Relaxed surfaces of CsPTh2As2 (P3m1)

Miller indices refer to the conventional cell with roughly a = 4.3 Å, c = 11.9 Å. A slab's termination, or an adsorbate's site, needn't be the most stable one. Unless it was free, the lattice is the bulk crystal's, which may come from another functional.

A (0001) slab (4 As, 2 Cs, 2 P and 4 Th atoms), relaxed in r2SCAN+rVV10 with the first 6 atoms held:
12
Lattice="4.3216 0 0 0 7.4852 0 0 0 28.2372" pbc="T T F"
Th 2.161 1.248 12.202
Th 0 4.99 12.202
As 0 0 14.064
As 2.161 3.743 14.064
Th 0 2.495 15.908
Th 2.161 6.238 15.908
Cs 0 0.022 8.525
P 0 2.486 10.899
P 2.161 6.248 10.854
As 2.161 1.246 17.345
As 0 4.992 17.377
Cs 2.161 3.727 19.73

A (11-20) slab (10 As, 5 Cs, 5 P and 10 Th atoms), relaxed in r2SCAN+rVV10:
30
Lattice="7.4852 0 0 0 11.8572 0 0 0 25.0231" pbc="T T F"
Cs 3.778 11.853 7.798
As 1.042 8.818 8.007
P 6.47 2.913 8.179
As 3.736 5.851 8.416
Th 6.135 7.486 8.396
Th 1.306 4.213 8.452
Cs 0.037 11.83 10.091
As 4.981 9.239 10.247
P 2.5 2.609 10.29
Th 5.058 3.948 10.325
Th 2.416 7.771 10.292
As 7.467 5.881 10.487
P 6.322 2.619 12.512
Th 1.303 3.939 12.512
As 3.725 5.883 12.512
Th 6.148 7.795 12.512
As 1.166 9.219 12.512
Cs 3.759 11.848 12.512
As 7.467 5.881 14.536
P 2.5 2.609 14.733
Th 5.058 3.948 14.698
Th 2.416 7.771 14.731
As 4.981 9.239 14.776
Cs 0.037 11.83 14.932
Th 1.306 4.213 16.571
As 3.736 5.851 16.607
Th 6.135 7.486 16.627
P 6.47 2.913 16.844
As 1.042 8.818 17.016
Cs 3.778 11.853 17.225

A (0001) slab (2 As, 1 Cs, 1 P and 2 Th atoms), relaxed in r2SCAN+rVV10 with the first 3 atoms held:
6
Lattice="4.3216 0 0 -2.1608 3.7426 0 0 0 25.5484" pbc="T T F"
As 0 0 11.375
Th 0 2.495 13.219
As 2.161 1.248 14.676
P 0 2.495 8.273
Th 2.161 1.248 9.436
Cs 0 0 17.081

A (01-12) slab (10 As, 5 Cs, 5 P and 10 Th atoms), relaxed in r2SCAN+rVV10 with the first 6 atoms held:
30
Lattice="4.3216 0 0 0 14.0221 0 0 0 29.7962" pbc="T T F"
P 2.161 6.92 14.519
Cs 0 3.981 14.9
Th 0 8.705 14.868
As 2.161 10.945 14.929
Th 0 13.171 15
As 2.161 1.047 15.277
P 2.161 2.969 8.331
Cs 0 13.981 8.254
Th 0 4.617 8.66
As 2.161 6.966 8.675
Th 0 9.024 8.873
As 2.161 10.948 8.902
P 0 4.88 11.444
Cs 2.161 1.957 11.715
Th 2.161 6.643 11.725
As 0 8.948 11.783
Th 2.161 11.197 11.799
As 0 13.069 12.095
P 0 8.915 17.698
Th 2.161 10.673 18.037
As 0 12.949 18.061
Th 2.161 1.225 18.15
Cs 2.161 6.026 18.154
As 0 3.102 18.408
P 2.161 11.012 20.851
Th 0 12.816 20.955
As 2.161 0.886 21.188
Th 0 3.234 21.274
As 2.161 5.002 21.646
Cs 0 8.011 21.603

A (01-13) slab (20 As, 10 Cs, 10 P and 20 Th atoms), relaxed in r2SCAN+rVV10 with the first 22 atoms held:
60
Lattice="8.6431 0 0 -2.1608 16.3296 0 0 0 29.9678" pbc="T T F"
P 2.161 7.944 12.682
P 6.482 7.944 12.682
Th 0 9.763 12.678
Th 4.322 9.763 12.678
Cs 0 5.134 13.625
Cs 4.322 5.134 13.625
As 2.161 2.328 14.563
As 6.482 2.328 14.563
Th 0 0.412 14.66
Th 4.322 0.412 14.66
As 0 14.545 15.022
As 4.322 14.545 15.022
P 0 10.517 15.4
P 4.322 10.517 15.4
Th 2.161 12.336 15.396
Th 6.482 12.336 15.396
Cs 2.161 7.707 16.343
Cs 6.482 7.707 16.343
As 0 4.902 17.281
As 4.322 4.902 17.281
Th 2.161 2.986 17.377
Th 6.482 2.986 17.377
Cs 6.482 15.935 8.092
As -0.013 13.386 9.123
As 4.334 13.387 9.124
Th 2.162 11.527 9.428
Th 6.481 11.49 9.449
As 0.011 9.455 9.618
As 4.311 9.454 9.618
P 0 5.454 10.027
P 4.324 5.479 10.037
Th 2.156 7.156 10.029
Th 6.488 7.154 10.028
Cs 2.213 2.63 10.76
Cs 6.433 2.631 10.762
As 2.161 16.122 11.84
As 6.483 16.14 11.801
Th 0.008 14.229 11.893
Th 4.314 14.229 11.893
As 2.161 12.011 12.31
As 6.482 12.011 12.316
As 0 0.739 17.724
As 4.322 0.741 17.712
P 6.482 13.041 18.115
Th -0.008 14.834 18.13
Th 4.33 14.833 18.13
P 2.16 13.023 18.165
Cs -0.056 10.214 19.206
Cs 4.374 10.213 19.203
Th 0.006 5.589 20.048
Th 4.314 5.591 20.049
As 2.161 7.417 20.072
As 6.479 7.384 20.064
As 2.144 3.28 20.423
As 6.499 3.28 20.423
Th -0.001 1.157 20.599
Th 4.323 1.216 20.572
P 0.027 15.744 20.801
P 4.295 15.742 20.801
Cs 2.161 13.205 21.851
